Relaxed structures: Fm-3m Rb2TeCl6(100) on Immm LiC(011)

1 cell of Rb2TeCl6(100) on 4 of LiC(011), with [01-1] along [100]; the film is strained by +0.1% and −0.1% in the plane and +0.3% along its normal. The learned potential PET-MAD placed the film on the substrate, for up to three pairs of terminations. DFT then relaxed up to 6 Å on each side of the interface, with the rest of the substrate held and the rest of the film rigid, and the same atoms of each slab alone.

The interface (48 C, 24 Cl, 48 Li, 8 Rb and 4 Te atoms), relaxed in r2SCAN+rVV10:
132
Lattice="-7.1636 0 0 0 -7.1802 0 0 0 56" pbc="T T F"
Li -3.582 -5.929 6.931
Li -0.001 -5.929 6.931
Li -5.373 -2.339 6.931
Li -1.791 -2.339 6.931
C -3.583 -3.839 7.31
C -0.001 -3.839 7.31
C -5.374 -0.249 7.31
C -1.792 -0.249 7.31
C -5.372 -6.547 8.193
C -1.79 -6.547 8.193
C -7.163 -2.957 8.193
C -3.581 -2.957 8.193
Li -5.369 -4.415 8.672
Li -1.788 -4.415 8.672
Li -7.16 -0.825 8.672
Li -3.578 -0.825 8.672
Li -5.374 -6.31 10.384
Li -1.793 -6.31 10.384
Li -3.583 -2.72 10.384
Li -0.002 -2.72 10.384
C -5.377 -4.161 10.863
C -1.795 -4.161 10.863
C -3.586 -0.571 10.863
C -0.004 -0.571 10.863
C -3.582 -6.912 11.787
C 0 -6.912 11.787
C -5.373 -3.322 11.787
C -1.791 -3.322 11.787
Li -3.582 -4.774 12.254
Li 0 -4.774 12.254
Li -5.373 -1.183 12.254
Li -1.791 -1.183 12.254
Li -3.582 -6.665 13.962
Li 0 -6.665 13.962
Li -5.373 -3.075 13.962
Li -1.791 -3.075 13.962
C -3.582 -4.527 14.429
C 0 -4.527 14.429
C -5.373 -0.936 14.429
C -1.791 -0.936 14.429
C -3.582 -3.688 15.358
C 0 -3.688 15.358
C -5.373 -0.098 15.358
C -1.791 -0.098 15.358
Li -5.373 -5.139 15.825
Li -1.791 -5.139 15.825
Li -3.582 -1.549 15.825
Li 0 -1.549 15.825
Li -5.373 -7.031 17.534
Li -1.791 -7.031 17.534
Li -3.582 -3.441 17.534
Li 0 -3.441 17.534
C -5.373 -4.892 18.001
C -1.791 -4.892 18.001
C -3.582 -1.302 18.001
C 0 -1.302 18.001
C -5.373 -4.053 18.93
C -1.791 -4.053 18.93
C -3.582 -0.463 18.93
C 0 -0.463 18.93
Li -3.582 -5.504 19.397
Li 0 -5.504 19.397
Li -5.373 -1.914 19.397
Li -1.791 -1.914 19.397
Li -5.373 -3.806 21.105
Li -1.791 -3.806 21.105
Li -3.582 -0.216 21.105
Li 0 -0.216 21.105
C -3.582 -5.257 21.572
C 0 -5.257 21.572
C -5.373 -1.667 21.572
C -1.791 -1.667 21.572
C -7.146 -4.418 22.498
C -3.6 -4.418 22.498
C -5.373 -0.832 22.503
C -1.791 -0.841 22.509
Li -1.791 -5.878 22.938
Li -5.373 -5.872 23
Li -7.156 -2.281 22.98
Li -3.59 -2.281 22.98
Li -7.141 -4.172 24.668
Li -3.605 -4.172 24.668
Li -5.373 -0.578 24.696
Li -1.792 -0.598 24.659
C -1.792 -5.65 25.085
C -5.373 -5.645 25.228
C -7.14 -2.06 25.182
C -3.606 -2.061 25.182
C -1.791 -4.678 25.869
C -7.125 -1.163 26.055
C -3.623 -1.164 26.054
C -5.374 -4.841 26.189
Li -3.421 -6.259 26.436
Li -0.162 -6.258 26.434
Li -5.374 -2.732 26.427
Li -1.791 -2.66 26.475
Cl -1.797 -6.603 28.552
Rb -5.378 -6.926 28.986
Cl -7.162 -1.633 31.033
Cl -3.597 -1.633 31.035
Te -1.798 -7.011 31.13
Cl -7.137 -5.253 31.33
Cl -3.623 -5.255 31.332
Cl -1.797 -7.179 33.635
Rb -1.795 -3.454 33.625
Rb -5.383 -7.072 33.701
Cl -5.38 -3.391 33.689
Cl -7.101 -5.315 36.226
Cl -3.497 -5.16 36.22
Te -5.377 -3.441 36.224
Cl -0.083 -1.713 36.225
Cl -3.659 -1.561 36.224
Rb -5.376 -7.029 38.767
Cl -1.797 -7.029 38.772
Cl -5.374 -3.441 38.765
Rb -1.795 -3.438 38.77
Te -1.795 -7.031 41.312
Cl -3.665 -5.303 41.314
Cl -0.077 -5.151 41.312
Cl -3.52 -1.725 41.315
Cl -7.079 -1.569 41.308
Rb -1.792 -3.443 43.817
Rb -5.375 -7.033 43.911
Cl -1.792 -7.034 43.865
Cl -5.377 -3.438 43.953
Cl -0.001 -5.257 46.397
Cl -3.538 -5.202 46.37
Cl -0.049 -1.677 46.381
Cl -3.588 -1.631 46.395
Te -5.376 -3.44 46.489
Rb -1.795 -3.445 48.481
Cl -5.373 -3.44 49.088

The strained slab of Fm-3m Rb2TeCl6(100) alone (24 Cl, 8 Rb and 4 Te atoms), relaxed in r2SCAN+rVV10:
36
Lattice="-7.1636 0 0 0 -7.1802 0 0 0 34.56" pbc="T T F"
Cl -1.796 -7.05 6.991
Rb -5.386 -7.05 7.558
Te -1.801 -7.058 9.585
Cl -7.151 -5.27 9.674
Cl -3.614 -5.269 9.67
Cl -7.151 -1.666 9.665
Cl -3.616 -1.665 9.662
Cl -1.802 -7.064 12.114
Rb -1.803 -3.468 12.125
Rb -5.384 -7.06 12.224
Cl -5.386 -3.468 12.193
Cl -7.109 -5.345 14.737
Cl -3.504 -5.19 14.731
Te -5.384 -3.471 14.735
Cl -0.09 -1.743 14.736
Cl -3.666 -1.592 14.735
Rb -5.383 -7.059 17.278
Cl -1.804 -7.059 17.283
Cl -5.381 -3.471 17.276
Rb -1.802 -3.468 17.281
Te -1.802 -7.061 19.823
Cl -3.672 -5.333 19.825
Cl -0.084 -5.182 19.823
Cl -3.527 -1.755 19.826
Cl -7.086 -1.6 19.819
Rb -1.799 -3.473 22.328
Rb -5.382 -7.063 22.423
Cl -1.799 -7.064 22.376
Cl -5.384 -3.469 22.465
Cl -0.008 -5.287 24.908
Cl -3.545 -5.233 24.881
Cl -3.595 -1.661 24.906
Cl -0.056 -1.707 24.892
Te -5.383 -3.47 25
Rb -1.802 -3.476 26.992
Cl -5.38 -3.47 27.599
